Relaxed structures from a DFT study of the reaction SiH2(g) + Cl* → SiH2Cl* (insertion in a surface bond) at a surface Ge atom next to Ge on Cl-covered Si(001)-2×1

They can include metastable forms and reference structures, such as a clean host or a free molecule. Learned potentials proposed many of the starting structures, and made any amorphous part.

A slab (Cl16Ge2H34Si111), relaxed in r2SCAN+rVV10 with the first 64 atoms held:
163
Lattice="15.3748 0 0 0 15.3748 0 0 0 27.5" pbc="T T F"
H 1.922 0.789 6
H 5.766 0.789 6
H 9.609 0.789 6
H 13.453 0.789 6
H 1.922 3.055 6
H 5.766 3.055 6
H 9.609 3.055 6
H 13.453 3.055 6
H 1.922 4.633 6
H 5.766 4.633 6
H 9.609 4.633 6
H 13.453 4.633 6
H 1.922 6.899 6
H 5.766 6.899 6
H 9.609 6.899 6
H 13.453 6.899 6
H 1.922 8.476 6
H 5.766 8.476 6
H 9.609 8.476 6
H 13.453 8.476 6
H 1.922 10.742 6
H 5.766 10.742 6
H 9.609 10.742 6
H 13.453 10.742 6
H 1.922 12.32 6
H 5.766 12.32 6
H 9.609 12.32 6
H 13.453 12.32 6
H 1.922 14.586 6
H 5.766 14.586 6
H 9.609 14.586 6
H 13.453 14.586 6
Si 1.922 1.922 6.968
Si 5.766 1.922 6.968
Si 9.609 1.922 6.968
Si 13.453 1.922 6.968
Si 1.922 5.766 6.968
Si 5.766 5.766 6.968
Si 9.609 5.766 6.968
Si 13.453 5.766 6.968
Si 1.922 9.609 6.968
Si 5.766 9.609 6.968
Si 9.609 9.609 6.968
Si 13.453 9.609 6.968
Si 1.922 13.453 6.968
Si 5.766 13.453 6.968
Si 9.609 13.453 6.968
Si 13.453 13.453 6.968
Si 0 1.922 8.327
Si 3.844 1.922 8.327
Si 7.687 1.922 8.327
Si 11.531 1.922 8.327
Si 0 5.766 8.327
Si 3.844 5.766 8.327
Si 7.687 5.766 8.327
Si 11.531 5.766 8.327
Si 0 9.609 8.327
Si 3.844 9.609 8.327
Si 7.687 9.609 8.327
Si 11.531 9.609 8.327
Si 0 13.453 8.327
Si 3.844 13.453 8.327
Si 7.687 13.453 8.327
Si 11.531 13.453 8.327
Si 3.872 0 9.684
Si 7.653 0 9.685
Si 11.562 0 9.682
Si 15.346 0 9.684
Si 3.877 3.842 9.683
Si 7.647 3.849 9.695
Si 11.553 3.84 9.675
Si 15.36 3.839 9.675
Si 3.879 7.687 9.689
Si 7.65 7.687 9.697
Si 11.556 7.687 9.683
Si 15.353 7.687 9.684
Si 3.877 11.532 9.683
Si 7.647 11.526 9.695
Si 11.553 11.535 9.675
Si 15.359 11.535 9.675
Si 1.922 0 10.967
Si 9.609 0 10.96
Si 1.932 3.847 10.968
Si 9.607 3.847 10.968
Si 1.93 7.687 10.973
Si 9.609 7.687 10.977
Si 1.932 11.528 10.968
Si 9.607 11.527 10.968
Si 5.76 0 11.122
Si 13.452 0 11.116
Si 13.457 3.814 11.075
Si 5.751 3.86 11.14
Si 5.759 7.687 11.145
Si 13.452 7.687 11.101
Si 5.751 11.515 11.14
Si 13.457 11.561 11.075
Si 1.923 1.923 12.288
Si 9.609 1.921 12.285
Si 1.945 5.765 12.297
Si 9.613 5.767 12.307
Si 1.946 9.609 12.297
Si 9.613 9.608 12.308
Si 1.923 13.451 12.288
Si 9.609 13.454 12.284
Si 13.472 5.724 12.443
Si 13.473 9.65 12.442
Si 5.755 1.924 12.52
Si 13.454 1.92 12.509
Si 5.755 13.45 12.52
Si 13.455 13.455 12.509
Si 5.73 5.776 12.565
Si 5.73 9.598 12.565
Si 0.073 5.734 13.704
Si 11.514 5.695 13.73
Si 0.073 9.64 13.704
Si 11.515 9.681 13.73
Si 0.09 1.922 13.764
Si 3.744 1.927 13.779
Si 7.777 1.912 13.76
Si 11.441 1.915 13.764
Si 7.771 5.743 13.773
Si 7.771 9.632 13.773
Si 3.744 13.448 13.779
Si 0.09 13.453 13.765
Si 7.777 13.462 13.76
Si 11.441 13.46 13.764
Si 3.716 5.806 13.859
Si 3.717 9.569 13.859
Ge 10.692 7.688 14.706
Si 0.537 7.687 14.889
Si 0.706 0 14.978
Si 3.125 0 14.985
Si 8.401 0 14.978
Si 10.818 0 14.978
Si 0.695 3.848 14.974
Si 3.113 3.844 15.002
Si 8.393 3.827 14.973
Si 10.813 3.829 14.977
Si 0.695 11.526 14.974
Si 3.114 11.531 15.002
Si 8.394 11.547 14.973
Si 10.813 11.546 14.977
Si 2.937 7.687 15.095
Ge 8.094 7.687 15.125
Cl 5.894 7.687 16.068
Cl 14.881 7.687 16.687
Cl 3.822 0 16.923
Cl 7.695 -0.001 16.913
Cl 11.521 0 16.915
Cl 15.371 -0.001 16.912
Cl 3.796 3.823 16.944
Cl 7.684 3.823 16.91
Cl 11.506 3.877 16.919
Cl 15.342 3.87 16.901
Cl 7.684 11.549 16.91
Cl 11.507 11.499 16.919
Cl 15.343 11.503 16.901
Cl 3.797 11.553 16.944
Cl 3.005 7.688 17.159
Cl 10.93 7.688 17.253
Si 8.771 7.685 17.402
H 8.462 6.458 18.16
H 8.46 8.91 18.162
